Relaxed point defects in CrPt2 (Cmmm)

Each is one defect in a periodic cell, named by the atoms that it adds and removes. Nearby atoms may have rearranged, and its site needn't be the most stable one. Unless it was free, the lattice is the bulk crystal's, which may come from another functional.

One interstitial C atom (CCr16Pt32, net moment 0.9 μB), relaxed in r2SCAN with the lattice free:
49
Lattice="0 3.9038 -7.7466 5.8861 -5.8574 -3.8741 0 -11.7147 -7.7483" pbc="T T T"
Pt 5.875 -11.721 -17.459
Pt 5.884 -13.662 -15.499
Cr 3.897 -11.716 -15.502
Pt 5.884 -9.771 -15.506
Cr 2.001 -9.748 -15.506
Pt 3.902 -5.863 -13.705
Pt 5.881 -15.621 -13.567
Pt 3.901 -13.67 -13.561
Pt 3.901 -9.757 -13.565
Pt 1.979 -7.819 -13.582
Pt 5.875 -11.711 -13.546
Pt 5.879 -13.668 -11.629
Cr 3.902 -11.709 -11.623
Cr 1.982 -9.762 -11.624
Pt 5.876 -9.751 -11.621
Cr 3.873 -7.851 -11.624
Cr 1.895 -5.859 -11.628
C 3.953 -5.859 -11.628
Cr 3.873 -3.867 -11.632
Pt 3.901 -13.667 -9.696
Pt 1.99 -11.714 -9.693
Pt 5.881 -11.715 -9.691
Pt 3.897 -9.759 -9.693
Pt 1.975 -7.818 -9.678
Pt 1.979 -3.899 -9.674
Pt 0.016 -1.968 -9.709
Pt 3.901 -1.962 -9.691
Pt 2.004 -0.004 -9.697
Pt 3.902 -5.855 -9.551
Cr 3.897 -11.73 -7.771
Cr 1.966 -9.769 -7.776
Cr 3.89 -7.811 -7.755
Cr 2.001 -1.97 -7.75
Pt 0.089 -0.002 -7.754
Cr 1.966 -5.853 -7.733
Cr 3.897 -3.892 -7.739
Pt 1.975 -7.804 -5.831
Pt 3.897 -5.863 -5.816
Pt 1.99 -3.908 -5.816
Pt 0.022 -1.963 -5.798
Pt 2.004 0 -5.81
Pt 0.016 1.964 -5.799
Cr 1.982 -5.86 -3.885
Pt 5.876 -5.871 -3.889
Pt 0.015 -3.91 -3.891
Cr 3.902 -3.913 -3.887
Cr 2.001 -1.954 -3.881
Pt 0.015 0.003 -3.87
Pt 0.022 -1.945 -1.963
